Relaxed crystal structures

SrZrGe2O7 (P21/c), relaxed in r2SCAN:
{"group": "P2_1/c", "cell": {"a": 7.993, "b": 8.047, "c": 10.454, "beta": 111.19}, "sites": [["Sr", "4e", 0.2905, 0.4761, 0.3017], ["Zr", "4e", 0.258, 0.0116, 0.2444], ["Ge", "4e", 0.072, 0.247, 0.4593], ["Ge", "4e", 0.6783, 0.2045, 0.4599], ["O", "4e", 0.872, 0.132, 0.4282], ["O", "4e", 0.2119, 0.1475, 0.3905], ["O", "4e", 0.0067, 0.4312, 0.3644], ["O", "4e", 0.189, 0.2668, 0.6336], ["O", "4e", 0.5251, 0.0787, 0.339], ["O", "4e", 0.7037, 0.2058, 0.6319], ["O", "4e", 0.6367, 0.4129, 0.4059]]}

LaGaGe2O7 (P21/c), relaxed in r2SCAN:
{"group": "P2_1/c", "cell": {"a": 7.344, "b": 6.64, "c": 13.01, "beta": 117.52}, "sites": [["La", "4e", 0.2389, 0.1454, 0.4761], ["Ga", "4e", 0.216, 0.104, 0.7323], ["Ge", "4e", 0.21, 0.6566, 0.453], ["Ge", "4e", 0.2985, 0.5915, 0.7172], ["O", "4e", 0.0063, 0.668, 0.9168], ["O", "4e", 0.1584, 0.6838, 0.1856], ["O", "4e", 0.2017, 0.0498, 0.8682], ["O", "4e", 0.223, 0.1067, 0.2775], ["O", "4e", 0.2482, 0.5066, 0.5745], ["O", "4e", 0.4072, 0.6803, 0.9792], ["O", "4e", 0.4358, 0.1269, 0.6988]]}

TbInGe2O7 (C2), relaxed in r2SCAN:
{"group": "C2", "cell": {"a": 6.9, "b": 8.93, "c": 4.895, "beta": 101.12}, "sites": [["Tb", "2b", 0, 0.0001, 0.5], ["In", "2b", 0, 0.6081, 0.5], ["Ge", "4c", 0.2274, 0.2922, 0.9143], ["O", "2a", 0, 0.2373, 0], ["O", "4c", 0.1049, 0.8018, 0.7715], ["O", "4c", 0.2208, 0.4562, 0.7181], ["O", "4c", 0.2406, 0.6351, 0.2882]]}

TbInGe2O7 (C2/c), relaxed in r2SCAN:
{"group": "C2/c", "cell": {"a": 6.907, "b": 8.981, "c": 9.882, "beta": 102.33}, "sites": [["Tb", "4e", 0, 0.3, 0.25], ["In", "4e", 0, 0.6878, 0.25], ["Ge", "8f", 0.2298, 0.006, 0.9546], ["O", "4a", 0, 0, 0], ["O", "8f", 0.4009, 0.0013, 0.1126], ["O", "8f", 0.2317, 0.1677, 0.8556], ["O", "8f", 0.2478, 0.8457, 0.8567]]}

CaZrGe2O7 (C2/c), relaxed in r2SCAN:
{"group": "C2/c", "cell": {"a": 6.913, "b": 8.989, "c": 9.805, "beta": 102.09}, "sites": [["Ca", "4e", 0, 0.2982, 0.25], ["Zr", "4e", 0, 0.6843, 0.25], ["Ge", "8f", 0.2283, 0.0068, 0.9531], ["O", "4a", 0, 0, 0], ["O", "8f", 0.3978, 0.0101, 0.1124], ["O", "8f", 0.2161, 0.1686, 0.8517], ["O", "8f", 0.2591, 0.8486, 0.8563]]}
